Relaxed structures: F-43m GaSb(111)B on R-3c Ga2O3(0001)

4 cells of GaSb(111)B on 3 of Ga2O3(0001), with [10-1] along [10-10]; the film is strained by −0.1% and −0.1% in the plane and +0.1% along its normal. The learned potential PET-MAD placed the film on the substrate, for up to three pairs of terminations. DFT then relaxed up to 6 Å on each side of the interface, with the rest of the substrate held and the rest of the film rigid, and the same atoms of each slab alone.

The interface (76 Ga, 72 O and 28 Sb atoms), relaxed in r2SCAN+rVV10:
176
Lattice="0 8.6351 0 -7.4782 -4.3175 0 0 0 53.76" pbc="T T F"
Ga -2.493 -1.439 6.673
Ga -4.986 2.878 6.673
Ga 0 2.878 6.673
O -5.712 -1.377 6.807
O -3.431 0.06 6.808
O -5.817 1.317 6.809
O -0.831 1.317 6.809
O -3.219 2.94 6.807
O -5.924 4.377 6.808
O -0.939 4.377 6.808
O -3.324 5.635 6.809
O -0.726 7.258 6.807
Ga -4.987 -2.879 7.697
Ga -2.494 1.438 7.697
Ga -0.001 5.756 7.697
Ga -4.986 0 8.05
Ga -0.001 0 8.05
Ga -2.493 4.318 8.05
O -6.526 -2.884 9.048
O -4.22 -1.541 9.047
O -6.703 0.106 9.047
O -1.718 0.107 9.047
O -4.033 1.434 9.048
O -6.713 2.776 9.047
O -1.727 2.776 9.047
O -4.21 4.424 9.047
O -1.54 5.751 9.048
Ga -2.494 -1.439 9.904
Ga -4.986 2.879 9.904
Ga -0.001 2.879 9.904
Ga -4.986 -2.878 10.466
Ga -2.493 1.44 10.466
Ga 0 5.757 10.466
O -5.966 -1.439 11.298
O -3.249 -0.129 11.298
O -5.742 1.568 11.298
O -0.756 1.568 11.298
O -3.473 2.878 11.298
O -5.742 4.188 11.298
O -0.756 4.188 11.298
O -3.249 5.886 11.298
O -0.98 7.196 11.298
Ga -4.986 0 12.122
Ga 0 0 12.122
Ga -2.493 4.318 12.122
Ga -2.493 -1.439 12.71
Ga -4.986 2.878 12.71
Ga 0 2.878 12.71
O -6.722 -3.008 13.534
O -4.229 -1.31 13.534
O -6.498 0 13.534
O -1.513 0 13.534
O -4.229 1.31 13.534
O -6.722 3.008 13.534
O -1.736 3.008 13.534
O -4.005 4.318 13.534
O -1.736 5.628 13.534
Ga -4.986 -2.878 14.359
Ga -2.493 1.439 14.359
Ga 0 5.757 14.359
Ga -4.986 0 14.947
Ga 0 0 14.947
Ga -2.493 4.318 14.947
O -5.742 -1.568 15.771
O -3.249 0.129 15.771
O -5.966 1.439 15.771
O -0.98 1.439 15.771
O -3.249 2.749 15.771
O -5.742 4.447 15.771
O -0.756 4.447 15.771
O -3.473 5.757 15.771
O -0.756 7.067 15.771
Ga -2.493 -1.439 16.596
Ga -4.986 2.878 16.596
Ga 0 2.878 16.596
Ga -4.986 -2.878 17.184
Ga -2.493 1.439 17.184
Ga 0 5.757 17.184
O -6.718 -2.75 17.997
O -4.009 -1.441 17.996
O -6.724 -0.123 18.015
O -1.734 -0.138 18.001
O -4.238 1.57 18
O -6.504 2.875 18.013
O -1.508 2.886 18.001
O -4.231 4.191 17.997
O -1.73 5.883 18.014
Ga -7.472 -4.308 18.813
Ga -4.982 -0.011 18.814
Ga -2.506 4.32 18.815
Ga -2.537 -1.411 19.422
Ga -0.006 2.826 19.422
Ga -4.938 2.9 19.421
O -5.77 -1.306 20.24
O -3.474 0.038 20.224
O -5.751 1.324 20.244
O -0.794 1.29 20.225
O -3.215 2.987 20.223
O -5.959 4.291 20.24
O -0.963 4.317 20.248
O -3.234 5.647 20.241
O -0.768 7.311 20.245
Ga 0.001 5.758 20.847
Ga -4.989 -2.88 21.231
Ga -2.496 1.438 21.263
Ga -5.03 0.01 21.61
Ga -7.472 4.274 21.609
Ga -2.462 4.347 21.611
O -6.535 -2.983 22.406
O -4.302 -1.492 22.401
O -4.127 4.466 22.402
O -1.652 0.096 22.476
O -4.081 1.378 22.474
O -1.755 2.84 22.476
O -6.766 0.02 22.61
O -6.614 2.759 22.603
O -1.587 5.843 22.617
Ga -2.672 -1.269 23.137
Ga -0.063 2.638 23.139
Ga -4.754 2.944 23.135
Ga 0 5.753 23.632
Sb -3.498 -0.798 25.678
Sb -0.064 1.698 25.687
Sb -3.947 3.447 25.675
Sb -7.453 1.43 26.154
Ga -6.012 -0.749 26.683
Ga -2.514 1.453 26.674
Ga -6.336 3.801 26.674
Ga -2.592 5.585 26.668
Sb -6.188 -0.705 29.327
Sb -2.491 1.456 29.318
Sb -6.247 3.65 29.321
Sb -2.509 5.737 29.317
Ga -4.981 -2.861 30.209
Ga -1.242 -0.702 30.209
Ga -4.981 1.457 30.209
Ga -1.242 3.616 30.209
Sb -4.981 -2.861 32.856
Sb -1.242 -0.702 32.856
Sb -4.981 1.457 32.856
Sb -1.242 3.616 32.856
Ga -7.474 -2.861 33.739
Ga -3.735 -0.702 33.739
Ga -7.474 1.457 33.739
Ga -3.735 3.616 33.739
Sb -7.474 -2.861 36.386
Sb -3.735 -0.702 36.386
Sb -7.474 1.457 36.386
Sb -3.735 3.616 36.386
Ga -6.228 -0.702 37.268
Ga -2.489 1.457 37.268
Ga -6.228 3.616 37.268
Ga -2.489 5.774 37.268
Sb -6.228 -0.702 39.915
Sb -2.489 1.457 39.915
Sb -6.228 3.616 39.915
Sb -2.489 5.774 39.915
Ga -4.981 -2.861 40.797
Ga -1.242 -0.702 40.797
Ga -4.981 1.457 40.797
Ga -1.242 3.616 40.797
Sb -4.99 -2.849 43.429
Sb -4.987 1.452 43.43
Sb -1.234 3.617 43.429
Sb -1.246 -0.699 43.456
Ga -3.737 3.621 44.275
Ga -7.474 -2.854 44.376
Ga -3.742 -0.699 44.375
Ga -7.472 1.457 44.375
Sb -7.31 -2.582 47.047
Sb -4.059 -0.704 47.047
Sb -7.313 1.173 47.045
Sb -3.736 3.614 46.958
Ga -2.39 1.288 47.092
Ga -6.42 3.611 47.092
Ga -2.391 5.94 47.095

The strained slab of F-43m GaSb(111)B alone (28 Ga and 28 Sb atoms), relaxed in r2SCAN+rVV10:
56
Lattice="0 8.6351 0 -7.4782 -4.3175 0 0 0 35.84" pbc="T T F"
Ga -2.506 5.752 6.553
Sb -0.012 1.431 7.493
Sb -3.709 -0.794 7.994
Sb -3.695 3.688 8.038
Sb -0.09 5.751 7.989
Ga -6.331 -0.879 8.715
Ga -2.334 1.444 8.704
Ga -6.32 3.743 8.704
Ga -2.479 5.788 9.209
Sb -6.242 -0.715 11.42
Sb -2.511 1.44 11.413
Sb -6.241 3.593 11.414
Sb -2.503 5.761 11.727
Ga -4.996 -2.874 12.368
Ga -1.257 -0.715 12.368
Ga -4.996 1.444 12.368
Ga -1.257 3.603 12.368
Sb -4.996 -2.874 15.015
Sb -1.257 -0.715 15.015
Sb -4.996 1.444 15.015
Sb -1.257 3.603 15.015
Ga -3.749 -0.715 15.897
Ga -0.01 1.444 15.897
Ga -3.749 3.603 15.897
Ga -0.01 5.761 15.897
Sb -3.749 -0.715 18.544
Sb -0.01 1.444 18.544
Sb -3.749 3.603 18.544
Sb -0.01 5.761 18.544
Ga -6.242 -0.715 19.427
Ga -2.503 1.444 19.427
Ga -6.242 3.603 19.427
Ga -2.503 5.761 19.427
Sb -6.242 -0.715 22.074
Sb -2.503 1.444 22.074
Sb -6.242 3.603 22.074
Sb -2.503 5.761 22.074
Ga -4.996 -2.874 22.956
Ga -1.257 -0.715 22.956
Ga -4.996 1.444 22.956
Ga -1.257 3.603 22.956
Sb -5.004 -2.862 25.587
Sb -1.26 -0.712 25.615
Sb -5.001 1.439 25.588
Sb -1.248 3.604 25.588
Ga -3.751 3.608 26.433
Ga -3.756 -0.712 26.534
Ga -0.01 1.45 26.535
Ga -0.008 5.762 26.534
Sb -3.75 3.601 29.117
Sb -7.324 -2.595 29.205
Sb -4.073 -0.717 29.206
Sb -7.327 1.16 29.204
Ga -2.405 1.275 29.25
Ga -6.435 3.598 29.251
Ga -2.405 5.927 29.254

The interface (76 Ga, 72 O and 28 Sb atoms), relaxed in r2SCAN+rVV10:
176
Lattice="0 8.6351 0 -7.4782 -4.3175 0 0 0 57.6" pbc="T T F"
Ga -2.493 -1.439 7.249
Ga -4.986 2.878 7.249
Ga 0 2.878 7.249
O -5.712 -1.377 7.383
O -3.431 0.06 7.383
O -5.817 1.317 7.384
O -0.831 1.317 7.384
O -3.219 2.94 7.383
O -5.924 4.377 7.383
O -0.939 4.377 7.383
O -3.324 5.635 7.384
O -0.726 7.258 7.383
Ga -4.987 -2.879 8.272
Ga -2.494 1.438 8.272
Ga -0.001 5.756 8.272
Ga -4.986 0 8.626
Ga -0.001 0 8.626
Ga -2.493 4.318 8.626
O -6.526 -2.884 9.623
O -4.22 -1.541 9.622
O -6.703 0.106 9.622
O -1.718 0.107 9.622
O -4.033 1.434 9.623
O -6.713 2.776 9.622
O -1.727 2.776 9.622
O -4.21 4.424 9.622
O -1.54 5.751 9.623
Ga -2.494 -1.439 10.479
Ga -4.986 2.879 10.479
Ga -0.001 2.879 10.479
Ga -4.986 -2.878 11.042
Ga -2.493 1.44 11.042
Ga 0 5.757 11.042
O -5.966 -1.439 11.873
O -3.249 -0.129 11.873
O -5.742 1.568 11.873
O -0.756 1.568 11.873
O -3.473 2.878 11.873
O -5.742 4.188 11.873
O -0.756 4.188 11.873
O -3.249 5.886 11.873
O -0.98 7.196 11.873
Ga -4.986 0 12.697
Ga 0 0 12.697
Ga -2.493 4.318 12.697
Ga -2.493 -1.439 13.286
Ga -4.986 2.878 13.286
Ga 0 2.878 13.286
O -6.722 -3.008 14.11
O -4.229 -1.31 14.11
O -6.498 0 14.11
O -1.513 0 14.11
O -4.229 1.31 14.11
O -6.722 3.008 14.11
O -1.736 3.008 14.11
O -4.005 4.318 14.11
O -1.736 5.628 14.11
Ga -4.986 -2.878 14.934
Ga -2.493 1.439 14.934
Ga 0 5.757 14.934
Ga -4.986 0 15.523
Ga 0 0 15.523
Ga -2.493 4.318 15.523
O -5.742 -1.568 16.347
O -3.249 0.129 16.347
O -5.966 1.439 16.347
O -0.98 1.439 16.347
O -3.249 2.749 16.347
O -5.742 4.447 16.347
O -0.756 4.447 16.347
O -3.473 5.757 16.347
O -0.756 7.067 16.347
Ga -2.493 -1.439 17.171
Ga -4.986 2.878 17.171
Ga 0 2.878 17.171
Ga -4.986 -2.878 17.759
Ga -2.493 1.439 17.759
Ga 0 5.757 17.759
O -6.72 -2.757 18.581
O -4.002 -1.434 18.571
O -6.717 -0.126 18.579
O -1.731 -0.133 18.575
O -4.235 1.557 18.578
O -6.503 2.888 18.579
O -1.514 2.88 18.578
O -4.216 4.187 18.579
O -1.74 5.883 18.573
Ga -4.985 -0.01 19.405
Ga -0.005 0.003 19.414
Ga -2.481 4.32 19.407
Ga -4.98 2.877 19.945
Ga -7.475 -1.44 19.999
Ga -2.49 7.194 19.965
O -5.725 -1.331 20.792
O -3.432 0 20.841
O -0.773 1.31 20.803
O -5.755 1.354 20.843
O -3.262 2.971 20.834
O -5.919 4.303 20.845
O -0.964 4.334 20.802
O -3.264 5.658 20.842
O -0.775 7.291 20.85
Ga -4.994 -2.866 21.816
Ga -2.466 1.443 21.819
Ga -0.004 5.739 21.836
Ga -5 -0.018 22.162
Ga -0.002 0.021 22.184
Ga -2.459 4.294 22.166
O -6.537 -2.917 23.02
O -6.656 0.103 23.017
O -4.049 1.381 23.047
O -1.731 2.805 23.048
Ga -5.012 2.877 23.024
O -4.14 4.425 23.048
O -4.264 -1.5 23.084
O -1.661 0.126 23.089
O -6.778 2.822 23.088
O -1.557 5.678 23.091
Ga -2.488 7.188 23.147
Ga -7.455 -1.441 23.55
Sb -3.491 0.798 25.905
Sb -3.566 5.01 25.932
Sb -7.456 -1.39 26.224
Ga -5.763 -3.126 27.186
Ga -5.717 0.328 27.152
Ga -2.465 2.913 27.175
Ga -3.139 -1.41 27.29
Sb -6.044 0.766 29.75
Sb -2.328 2.904 29.786
Sb -6.064 5.036 29.769
Sb -2.251 7.215 29.772
Ga -4.779 -1.417 30.628
Ga -1.071 0.771 30.65
Ga -1.053 5.031 30.646
Ga -4.791 2.903 30.664
Sb -4.796 -1.401 33.294
Sb -1.057 0.757 33.294
Sb -4.796 2.916 33.294
Sb -1.057 5.075 33.294
Ga -7.289 -1.401 34.176
Ga -3.55 0.758 34.176
Ga -7.289 2.916 34.176
Ga -3.55 5.075 34.176
Sb -7.289 -1.401 36.824
Sb -3.55 0.758 36.824
Sb -7.289 2.916 36.824
Sb -3.55 5.075 36.824
Ga -6.042 0.758 37.706
Ga -2.303 2.916 37.706
Ga -6.042 5.075 37.706
Ga -2.303 7.234 37.706
Sb -6.042 0.758 40.353
Sb -2.303 2.916 40.353
Sb -6.042 5.075 40.353
Sb -2.303 7.234 40.353
Ga -4.796 -1.401 41.235
Ga -1.057 0.757 41.235
Ga -4.796 2.916 41.235
Ga -1.057 5.075 41.235
Sb -4.796 -1.401 43.882
Sb -1.057 0.757 43.882
Sb -4.796 2.916 43.882
Sb -1.057 5.075 43.882
Ga -7.288 -1.399 44.32
Ga -3.565 0.786 44.893
Ga -7.255 2.917 44.895
Ga -3.565 5.047 44.898
Sb -7.289 -1.414 46.841
Sb -3.602 0.843 47.658
Sb -7.189 2.909 47.658
Sb -3.595 4.99 47.663
Ga -2.302 7.238 47.866
Ga -6.233 -3.229 48.405
Ga -6.237 0.408 48.4
Ga -1.906 2.916 48.41
Sb -7.277 -1.41 50.306

The strained slab of F-43m GaSb(111)B alone (28 Ga and 28 Sb atoms), relaxed in r2SCAN+rVV10:
56
Lattice="0 8.6351 0 -7.4782 -4.3175 0 0 0 38.4" pbc="T T F"
Sb -7.391 -1.443 7.08
Sb -3.502 0.824 7.075
Sb -3.523 4.957 7.082
Ga -5.75 -3.067 8.285
Ga -2.917 -1.429 8.27
Ga -5.746 0.205 8.27
Ga -2.306 2.895 8.272
Sb -6.064 0.764 10.843
Sb -2.273 7.209 10.844
Sb -2.308 2.893 10.88
Sb -6.071 5.011 10.854
Ga -4.803 -1.429 11.701
Ga -1.077 0.752 11.739
Ga -4.777 2.889 11.74
Ga -1.071 5.033 11.737
Sb -4.799 -1.423 14.38
Sb -1.06 0.736 14.38
Sb -4.799 2.895 14.38
Sb -1.06 5.053 14.38
Ga -7.292 -1.423 15.262
Ga -3.553 0.736 15.262
Ga -7.292 2.894 15.262
Ga -3.553 5.053 15.262
Sb -7.292 -1.423 17.909
Sb -3.553 0.736 17.909
Sb -7.292 2.894 17.909
Sb -3.553 5.053 17.909
Ga -6.046 0.736 18.791
Ga -2.306 2.894 18.791
Ga -6.046 5.053 18.791
Ga -2.306 7.212 18.791
Sb -6.046 0.736 21.438
Sb -2.306 2.894 21.438
Sb -6.046 5.053 21.438
Sb -2.306 7.212 21.438
Ga -4.799 -1.423 22.321
Ga -1.06 0.736 22.321
Ga -4.799 2.895 22.321
Ga -1.06 5.053 22.321
Sb -4.799 -1.423 24.968
Sb -1.06 0.736 24.968
Sb -4.799 2.895 24.968
Sb -1.06 5.053 24.968
Ga -7.291 -1.421 25.406
Ga -3.568 0.765 25.978
Ga -7.258 2.895 25.98
Ga -3.568 5.025 25.983
Sb -7.292 -1.435 27.927
Sb -3.605 0.822 28.743
Sb -7.192 2.887 28.743
Sb -3.598 4.968 28.749
Ga -2.305 7.217 28.952
Ga -6.236 -3.25 29.491
Ga -6.24 0.386 29.485
Ga -1.909 2.894 29.495
Sb -7.281 -1.432 31.392
